Relaxed structures from a DFT study of Ar on Ir's site at the 1/2⟨110⟩ 60° dislocation in Ir (Fm-3m)

They can include metastable forms and reference structures, such as a clean host or a free molecule. Learned potentials proposed many of the starting structures, and made any amorphous part.

The defect in the dipole's cell (ArIr629), relaxed in PBEsol with the first 429 atoms held:
630
Lattice="41.2196 0 -0.6772 1.2199 26.5685 0.7014 0 0 8.1259" pbc="T T T"
Ir 24.336 1.26 -0.314
Ir 35.643 3.057 -0.193
Ir 30.854 3.17 -0.224
Ir 26.027 3.374 -0.24
Ir 32.51 5.323 -0.163
Ir 27.737 5.492 -0.171
Ir 22.82 5.698 -0.175
Ir 40.429 3.069 -0.131
Ir 37.247 5.254 -0.142
Ir 34.148 7.5 -0.118
Ir 38.822 7.468 -0.115
Ir 29.502 7.641 -0.119
Ir 24.94 7.872 -0.109
Ir 20.484 8.04 -0.073
Ir 26.536 10.019 -0.053
Ir 16.011 7.983 0.024
Ir 21.998 10.23 -0.01
Ir 23.564 12.403 0.025
Ir 17.475 10.246 0.074
Ir 19.005 12.484 0.07
Ir 25.146 14.57 0.064
Ir 15.953 14.682 0.139
Ir 20.551 14.695 0.09
Ir 22.118 16.889 0.12
Ir 12.946 10.178 0.213
Ir 14.444 12.432 0.158
Ir 11.351 14.57 0.23
Ir 23.715 19.074 0.159
Ir 11.497 7.925 0.259
Ir 9.859 12.287 0.304
Ir 23.893 25.694 0.313
Ir 8.376 9.992 0.387
Ir 5.27 12.09 0.448
Ir 6.76 14.384 0.36
Ir 2.274 7.549 0.544
Ir 6.922 7.704 0.468
Ir 3.773 9.811 0.503
Ir 2.463 0.949 0.604
Ir 3.997 3.19 0.607
Ir 0.762 5.301 0.563
Ir 5.506 5.436 0.586
Ir 7.292 1.122 0.678
Ir 8.803 3.365 0.669
Ir 10.305 5.602 0.677
Ir 12.145 1.304 0.775
Ir 17.028 1.386 0.948
Ir 13.699 3.519 0.879
Ir 21.9 1.357 1.022
Ir 18.641 3.585 1.041
Ir 26.766 1.15 1.052
Ir 33.252 3.097 1.143
Ir 28.447 3.265 1.122
Ir 23.597 3.489 1.104
Ir 15.245 5.711 1.092
Ir 38.034 3.048 1.187
Ir 34.88 5.274 1.2
Ir 39.614 5.263 1.228
Ir 30.131 5.398 1.186
Ir 25.317 5.599 1.183
Ir 20.22 5.746 1.175
Ir 36.484 7.469 1.239
Ir 41.159 7.496 1.235
Ir 31.819 7.558 1.235
Ir 27.206 7.746 1.238
Ir 18.258 8.008 1.315
Ir 22.705 7.995 1.259
Ir 28.818 9.905 1.289
Ir 24.265 10.141 1.319
Ir 19.733 10.259 1.379
Ir 25.842 12.299 1.363
Ir 21.284 12.469 1.398
Ir 22.851 14.649 1.43
Ir 5.482 23.209 1.39
Ir 6.988 25.452 1.382
Ir 13.752 7.978 1.495
Ir 15.216 10.219 1.49
Ir 16.726 12.467 1.462
Ir 13.652 14.636 1.533
Ir 18.251 14.704 1.465
Ir 24.428 16.827 1.468
Ir 15.171 16.891 1.512
Ir 19.802 16.921 1.481
Ir 12.038 19.034 1.535
Ir 16.707 19.131 1.51
Ir 21.382 19.122 1.511
Ir 8.789 21.141 1.481
Ir 13.537 21.285 1.504
Ir 18.272 21.353 1.531
Ir 10.291 23.387 1.456
Ir 15.081 23.522 1.514
Ir 11.82 25.629 1.454
Ir 12.154 12.372 1.579
Ir 9.054 14.484 1.645
Ir 10.546 16.768 1.584
Ir 7.398 18.868 1.626
Ir 23.007 21.306 1.554
Ir 24.653 23.467 1.613
Ir 19.867 23.557 1.579
Ir 16.652 25.742 1.564
Ir 21.483 25.749 1.647
Ir 9.222 7.81 1.74
Ir 10.664 10.097 1.656
Ir 7.565 12.187 1.735
Ir 5.95 16.577 1.71
Ir 26.309 25.604 1.682
Ir 6.079 9.893 1.807
Ir 4.466 14.286 1.794
Ir 0.049 0.886 1.904
Ir 1.602 3.119 1.934
Ir 3.131 5.362 1.928
Ir 4.603 7.618 1.871
Ir 1.461 9.747 1.895
Ir 2.972 12.011 1.86
Ir 4.875 1.031 1.997
Ir 6.399 3.274 1.99
Ir 7.892 5.521 1.958
Ir 9.719 1.218 2.072
Ir 11.224 3.461 2.081
Ir 14.583 1.353 2.225
Ir 19.468 1.397 2.347
Ir 16.165 3.555 2.34
Ir 12.782 5.647 2.277
Ir 24.336 1.26 2.395
Ir 21.138 3.581 2.435
Ir 35.643 3.057 2.515
Ir 30.854 3.17 2.485
Ir 26.027 3.374 2.469
Ir 32.51 5.323 2.546
Ir 27.737 5.492 2.538
Ir 17.706 5.741 2.507
Ir 22.82 5.698 2.534
Ir 40.429 3.069 2.577
Ir 37.247 5.254 2.567
Ir 34.148 7.5 2.59
Ir 38.822 7.468 2.594
Ir 29.502 7.641 2.589
Ir 24.94 7.872 2.6
Ir 20.484 8.04 2.636
Ir 16.011 7.983 2.732
Ir 26.536 10.019 2.656
Ir 21.998 10.23 2.698
Ir 23.564 12.403 2.733
Ir 4.559 25.355 2.693
Ir 17.475 10.246 2.783
Ir 19.005 12.484 2.778
Ir 25.146 14.57 2.772
Ir 15.953 14.682 2.848
Ir 20.551 14.695 2.799
Ir 17.486 16.921 2.847
Ir 22.118 16.889 2.828
Ir 6.395 21.055 2.807
Ir 11.166 21.22 2.848
Ir 7.888 23.301 2.78
Ir 12.688 23.464 2.837
Ir 9.407 25.544 2.772
Ir 12.946 10.178 2.922
Ir 14.444 12.432 2.867
Ir 11.351 14.57 2.938
Ir 12.857 16.839 2.896
Ir 9.711 18.96 2.923
Ir 14.371 19.093 2.871
Ir 19.045 19.142 2.863
Ir 23.715 19.074 2.867
Ir 15.905 21.333 2.87
Ir 20.639 21.343 2.898
Ir 17.475 23.554 2.904
Ir 14.233 25.7 2.857
Ir 11.497 7.925 2.968
Ir 9.859 12.287 3.013
Ir 8.244 16.68 2.993
Ir 22.258 23.529 2.953
Ir 23.893 25.694 3.022
Ir 19.07 25.762 2.969
Ir 8.376 9.992 3.096
Ir 6.76 14.384 3.069
Ir 5.106 18.754 3.079
Ir 6.922 7.704 3.177
Ir 3.773 9.811 3.212
Ir 5.27 12.09 3.156
Ir 2.463 0.949 3.312
Ir 3.997 3.19 3.316
Ir 0.762 5.301 3.272
Ir 5.506 5.436 3.295
Ir 2.274 7.549 3.253
Ir 7.292 1.122 3.386
Ir 8.803 3.365 3.377
Ir 10.305 5.602 3.386
Ir 12.145 1.304 3.484
Ir 13.699 3.519 3.587
Ir 17.028 1.386 3.657
Ir 21.9 1.357 3.731
Ir 18.641 3.585 3.749
Ir 26.766 1.15 3.761
Ir 28.447 3.265 3.831
Ir 23.597 3.489 3.813
Ir 15.245 5.711 3.801
Ir 38.034 3.048 3.895
Ir 33.252 3.097 3.852
Ir 34.88 5.274 3.908
Ir 39.614 5.263 3.937
Ir 30.131 5.398 3.894
Ir 25.317 5.599 3.892
Ir 20.22 5.746 3.883
Ir 36.484 7.469 3.947
Ir 41.159 7.496 3.944
Ir 31.819 7.558 3.943
Ir 27.206 7.746 3.947
Ir 18.258 8.008 4.023
Ir 22.705 7.995 3.968
Ir 28.818 9.905 3.998
Ir 24.265 10.141 4.028
Ir 19.733 10.259 4.088
Ir 25.842 12.299 4.071
Ir 21.284 12.469 4.106
Ir 22.851 14.649 4.139
Ir 5.482 23.209 4.098
Ir 6.988 25.452 4.091
Ir 13.752 7.978 4.203
Ir 15.216 10.219 4.199
Ir 16.726 12.467 4.17
Ir 13.652 14.636 4.241
Ir 18.251 14.704 4.174
Ir 24.428 16.827 4.177
Ir 15.171 16.891 4.221
Ir 19.802 16.921 4.19
Ir 12.038 19.034 4.244
Ir 16.707 19.132 4.218
Ir 21.382 19.122 4.219
Ir 8.789 21.141 4.19
Ir 13.537 21.285 4.213
Ir 18.272 21.353 4.239
Ir 10.291 23.387 4.164
Ir 15.081 23.522 4.222
Ir 11.82 25.629 4.163
Ir 12.154 12.372 4.288
Ir 10.546 16.768 4.292
Ir 7.398 18.868 4.335
Ir 23.007 21.306 4.263
Ir 24.653 23.467 4.322
Ir 19.867 23.557 4.287
Ir 16.652 25.742 4.273
Ir 9.222 7.81 4.449
Ir 10.664 10.097 4.365
Ir 7.565 12.187 4.444
Ir 9.054 14.484 4.353
Ir 5.95 16.577 4.419
Ir 26.309 25.604 4.39
Ir 21.483 25.749 4.355
Ir 6.079 9.893 4.516
Ir 4.466 14.286 4.503
Ir 0.049 0.886 4.613
Ir 1.602 3.119 4.642
Ir 3.131 5.362 4.637
Ir 4.603 7.618 4.579
Ir 1.461 9.747 4.604
Ir 2.972 12.011 4.569
Ir 4.875 1.031 4.705
Ir 6.399 3.274 4.699
Ir 7.892 5.521 4.667
Ir 9.719 1.218 4.78
Ir 11.224 3.461 4.79
Ir 14.583 1.353 4.933
Ir 16.165 3.555 5.048
Ir 12.782 5.647 4.985
Ir 24.336 1.26 5.103
Ir 19.468 1.397 5.056
Ir 21.138 3.581 5.144
Ir 35.643 3.057 5.224
Ir 30.854 3.17 5.194
Ir 26.027 3.374 5.178
Ir 27.737 5.492 5.246
Ir 17.706 5.741 5.216
Ir 22.82 5.698 5.243
Ir 40.429 3.069 5.286
Ir 32.51 5.323 5.254
Ir 37.247 5.254 5.275
Ir 34.148 7.5 5.299
Ir 38.822 7.468 5.302
Ir 29.502 7.641 5.298
Ir 24.94 7.872 5.308
Ir 20.484 8.04 5.344
Ir 16.011 7.983 5.441
Ir 26.536 10.019 5.365
Ir 21.998 10.23 5.407
Ir 23.564 12.403 5.442
Ir 4.559 25.355 5.402
Ir 17.475 10.246 5.492
Ir 19.005 12.484 5.487
Ir 25.146 14.57 5.481
Ir 20.551 14.695 5.508
Ir 22.118 16.889 5.537
Ir 6.395 21.055 5.516
Ir 7.888 23.301 5.489
Ir 12.688 23.464 5.546
Ir 9.407 25.544 5.481
Ir 12.946 10.178 5.63
Ir 14.444 12.432 5.576
Ir 11.351 14.57 5.647
Ir 15.953 14.682 5.556
Ir 12.857 16.839 5.605
Ir 17.486 16.921 5.556
Ir 9.711 18.96 5.631
Ir 14.371 19.093 5.58
Ir 19.045 19.142 5.572
Ir 23.715 19.074 5.576
Ir 11.166 21.22 5.557
Ir 15.905 21.333 5.579
Ir 20.639 21.343 5.607
Ir 17.475 23.554 5.613
Ir 14.233 25.7 5.565
Ir 11.497 7.925 5.676
Ir 9.859 12.287 5.722
Ir 8.244 16.68 5.702
Ir 22.258 23.529 5.662
Ir 23.893 25.694 5.73
Ir 19.07 25.762 5.678
Ir 8.376 9.992 5.804
Ir 6.76 14.384 5.778
Ir 5.106 18.754 5.788
Ir 6.922 7.704 5.885
Ir 3.773 9.811 5.921
Ir 5.27 12.09 5.865
Ir 2.463 0.949 6.021
Ir 3.997 3.19 6.024
Ir 0.762 5.301 5.981
Ir 5.506 5.436 6.003
Ir 2.274 7.549 5.961
Ir 7.292 1.122 6.095
Ir 8.803 3.365 6.086
Ir 10.305 5.602 6.094
Ir 12.145 1.304 6.192
Ir 13.699 3.519 6.296
Ir 17.028 1.386 6.366
Ir 21.9 1.357 6.439
Ir 26.766 1.15 6.47
Ir 28.447 3.265 6.539
Ir 23.597 3.489 6.521
Ir 18.641 3.585 6.458
Ir 15.245 5.711 6.509
Ir 38.034 3.048 6.604
Ir 33.252 3.097 6.561
Ir 34.88 5.274 6.617
Ir 39.614 5.263 6.645
Ir 30.131 5.398 6.603
Ir 25.317 5.599 6.6
Ir 20.22 5.746 6.592
Ir 36.484 7.469 6.656
Ir 41.159 7.496 6.652
Ir 31.819 7.558 6.652
Ir 27.206 7.746 6.655
Ir 18.258 8.008 6.732
Ir 22.705 7.995 6.677
Ir 28.818 9.905 6.707
Ir 24.265 10.141 6.737
Ir 19.733 10.259 6.796
Ir 25.842 12.299 6.78
Ir 21.284 12.469 6.815
Ir 22.851 14.649 6.848
Ir 5.482 23.209 6.807
Ir 6.988 25.452 6.799
Ir 13.752 7.978 6.912
Ir 15.216 10.219 6.908
Ir 16.726 12.467 6.879
Ir 18.251 14.704 6.882
Ir 24.428 16.827 6.886
Ir 15.171 16.891 6.929
Ir 19.802 16.921 6.899
Ir 16.707 19.132 6.927
Ir 21.382 19.122 6.928
Ir 8.789 21.141 6.899
Ir 13.537 21.285 6.922
Ir 18.272 21.353 6.948
Ir 10.291 23.387 6.873
Ir 15.081 23.522 6.931
Ir 11.82 25.629 6.871
Ir 12.154 12.372 6.997
Ir 13.652 14.636 6.95
Ir 10.546 16.768 7.001
Ir 7.398 18.868 7.043
Ir 12.038 19.034 6.952
Ir 23.007 21.306 6.971
Ir 24.653 23.467 7.03
Ir 19.867 23.557 6.996
Ir 16.652 25.742 6.982
Ir 10.664 10.097 7.074
Ir 9.054 14.484 7.062
Ir 5.95 16.577 7.128
Ir 26.309 25.604 7.099
Ir 21.483 25.749 7.064
Ir 9.222 7.81 7.158
Ir 6.079 9.893 7.224
Ir 7.565 12.187 7.153
Ir 4.466 14.286 7.211
Ir 0.049 0.886 7.322
Ir 3.131 5.362 7.346
Ir 4.603 7.618 7.288
Ir 1.461 9.747 7.313
Ir 2.972 12.011 7.277
Ir 4.875 1.031 7.414
Ir 1.602 3.119 7.351
Ir 6.399 3.274 7.407
Ir 7.892 5.521 7.376
Ir 9.719 1.218 7.489
Ir 11.224 3.461 7.498
Ir 14.583 1.353 7.642
Ir 12.782 5.647 7.694
Ir 19.468 1.397 7.765
Ir 16.165 3.555 7.757
Ir 21.138 3.581 7.852
Ir 17.706 5.741 7.925
Ir 4.559 25.355 8.11
Ir 6.395 21.055 8.225
Ir 7.888 23.301 8.198
Ir 9.407 25.544 8.19
Ir 12.857 16.839 8.313
Ir 17.486 16.921 8.265
Ir 9.711 18.96 8.34
Ir 14.371 19.093 8.289
Ir 19.045 19.142 8.28
Ir 11.166 21.22 8.266
Ir 15.905 21.333 8.287
Ir 20.639 21.343 8.316
Ir 12.688 23.464 8.254
Ir 17.475 23.554 8.321
Ir 14.233 25.7 8.274
Ir 8.244 16.68 8.411
Ir 22.258 23.529 8.371
Ir 19.07 25.762 8.387
Ir 5.106 18.754 8.497
Ir 34.021 0.878 -0.257
Ir 29.187 1.043 -0.29
Ir 38.85 0.856 -0.189
Ir 35.734 9.691 -0.087
Ir 40.367 9.698 -0.112
Ir 31.112 9.806 -0.073
Ir 37.293 11.892 -0.066
Ir 38.825 14.123 -0.056
Ir 40.34 16.368 -0.076
Ir 41.807 18.623 -0.062
Ir 32.693 11.974 -0.037
Ir 28.118 12.181 -0.007
Ir 34.267 14.15 -0.005
Ir 29.706 14.347 0.033
Ir 35.829 16.319 0.003
Ir 37.348 18.533 0.03
Ir 31.288 16.497 0.08
Ir 26.728 16.74 0.107
Ir 32.867 18.627 0.116
Ir 28.339 18.902 0.159
Ir 30.176 21.048 0.211
Ir 35.153 20.987 0.193
Ir 25.383 21.24 0.206
Ir 40.242 20.884 0.271
Ir 31.891 23.164 0.295
Ir 27.055 23.378 0.27
Ir 28.73 25.497 0.34
Ir 3.663 16.477 0.444
Ir 36.853 23.027 0.358
Ir 38.465 25.218 0.432
Ir 33.589 25.301 0.374
Ir 2.172 14.21 0.514
Ir 41.783 23.073 0.47
Ir 0.672 11.949 0.551
Ir 36.433 0.849 1.123
Ir 31.606 0.947 1.078
Ir 33.42 9.734 1.275
Ir 38.052 9.677 1.257
Ir 34.991 11.922 1.306
Ir 39.592 11.907 1.262
Ir 30.403 12.078 1.333
Ir 36.547 14.111 1.327
Ir 41.105 14.154 1.252
Ir 38.063 16.36 1.34
Ir 3.971 20.984 1.345
Ir 2.134 25.278 1.273
Ir 31.982 14.217 1.371
Ir 27.43 14.467 1.405
Ir 33.553 16.352 1.401
Ir 29.016 16.631 1.449
Ir 39.543 18.626 1.392
Ir 30.633 18.785 1.506
Ar 35.128 18.826 1.468
Ir 26.038 19 1.513
Ir 37.759 20.844 1.59
Ir 32.626 20.926 1.573
Ir 27.769 21.151 1.567
Ir 29.469 23.273 1.633
Ir 39.326 23.044 1.744
Ir 34.321 23.068 1.674
Ir 31.156 25.389 1.707
Ir 36.025 25.227 1.753
Ir 40.913 25.243 1.848
Ir 1.385 16.408 1.883
Ir 2.837 18.653 1.851
Ir 29.188 1.043 2.418
Ir 1.478 20.936 2.431
Ir 34.02 0.879 2.452
Ir 38.855 0.86 2.521
Ir 35.734 9.69 2.622
Ir 40.368 9.698 2.596
Ir 31.112 9.807 2.635
Ir 37.294 11.889 2.639
Ir 38.826 14.121 2.649
Ir 40.339 16.37 2.625
Ir 41.807 18.621 2.645
Ir 32.691 11.972 2.676
Ir 28.118 12.18 2.7
Ir 34.265 14.152 2.709
Ir 29.708 14.348 2.743
Ir 35.819 16.324 2.731
Ir 3.046 23.115 2.668
Ir 31.291 16.504 2.783
Ir 26.727 16.74 2.816
Ir 37.321 18.566 2.814
Ir 32.848 18.646 2.887
Ir 28.339 18.902 2.866
Ir 30.175 21.048 2.926
Ir 25.383 21.24 2.916
Ir 40.24 20.883 2.987
Ir 31.889 23.164 2.999
Ir 27.057 23.379 2.979
Ir 28.731 25.497 3.049
Ir 35.227 21.014 3.065
Ir 36.887 23.045 3.057
Ir 38.479 25.228 3.142
Ir 33.587 25.302 3.084
Ir 2.173 14.21 3.223
Ir 3.664 16.476 3.153
Ir 41.781 23.073 3.179
Ir 0.672 11.949 3.26
Ir 36.435 0.851 3.832
Ir 31.6 0.955 3.786
Ir 33.42 9.734 3.983
Ir 38.051 9.679 3.967
Ir 34.99 11.912 4.013
Ir 39.593 11.905 3.969
Ir 30.401 12.072 4.043
Ir 36.548 14.109 4.033
Ir 41.105 14.156 3.959
Ir 38.084 16.334 4.044
Ir 2.133 25.278 3.983
Ir 31.986 14.237 4.079
Ir 27.431 14.466 4.113
Ir 33.568 16.415 4.099
Ir 39.548 18.599 4.077
Ir 3.968 20.985 4.055
Ir 29.014 16.628 4.158
Ir 30.617 18.774 4.205
Ir 26.039 19 4.223
Ir 35.088 18.593 4.255
Ir 37.75 20.859 4.296
Ir 32.665 20.954 4.275
Ir 27.765 21.15 4.275
Ir 29.471 23.271 4.344
Ir 34.327 23.099 4.388
Ir 31.156 25.39 4.417
Ir 39.313 23.039 4.454
Ir 36.031 25.23 4.459
Ir 1.385 16.41 4.591
Ir 2.841 18.651 4.556
Ir 40.909 25.24 4.558
Ir 29.188 1.042 5.127
Ir 1.476 20.933 5.138
Ir 34.018 0.88 5.16
Ir 38.849 0.855 5.229
Ir 35.736 9.688 5.33
Ir 40.367 9.701 5.305
Ir 31.112 9.807 5.344
Ir 37.289 11.908 5.347
Ir 40.345 16.366 5.336
Ir 32.692 11.981 5.382
Ir 28.117 12.182 5.41
Ir 38.831 14.117 5.357
Ir 34.265 14.151 5.415
Ir 35.827 16.329 5.432
Ir 41.782 18.628 5.363
Ir 3.044 23.114 5.377
Ir 29.71 14.349 5.452
Ir 31.292 16.502 5.495
Ir 26.728 16.743 5.525
Ir 37.331 18.566 5.497
Ir 32.855 18.659 5.559
Ir 28.37 18.905 5.577
Ir 30.182 21.043 5.631
Ir 25.382 21.239 5.625
Ir 35.177 20.897 5.678
Ir 40.227 20.88 5.69
Ir 31.891 23.165 5.71
Ir 27.055 23.378 5.688
Ir 36.834 23.032 5.768
Ir 33.592 25.296 5.79
Ir 28.729 25.497 5.757
Ir 2.173 14.21 5.931
Ir 3.662 16.478 5.862
Ir 41.777 23.069 5.889
Ir 38.464 25.217 5.85
Ir 0.672 11.95 5.968
Ir 36.435 0.85 6.541
Ir 31.602 0.954 6.498
Ir 33.42 9.734 6.691
Ir 38.051 9.679 6.674
Ir 34.99 11.913 6.723
Ir 39.592 11.907 6.679
Ir 30.4 12.069 6.749
Ir 36.551 14.101 6.738
Ir 41.105 14.156 6.67
Ir 38.089 16.33 6.742
Ir 2.13 25.276 6.691
Ir 31.985 14.233 6.789
Ir 27.43 14.466 6.822
Ir 33.562 16.407 6.841
Ir 35.104 18.533 6.81
Ir 39.554 18.608 6.812
Ir 3.972 20.985 6.762
Ir 29.013 16.628 6.867
Ir 30.624 18.778 6.941
Ir 26.038 19 6.931
Ir 37.73 20.861 7.017
Ir 32.661 20.95 6.998
Ir 27.769 21.151 6.984
Ir 29.473 23.273 7.049
Ir 34.339 23.098 7.089
Ir 31.158 25.391 7.125
Ir 39.312 23.036 7.159
Ir 36.029 25.229 7.17
Ir 1.385 16.411 7.3
Ir 2.839 18.653 7.263
Ir 40.909 25.239 7.266
Ir 1.485 20.937 7.85
Ir 3.051 23.116 8.086
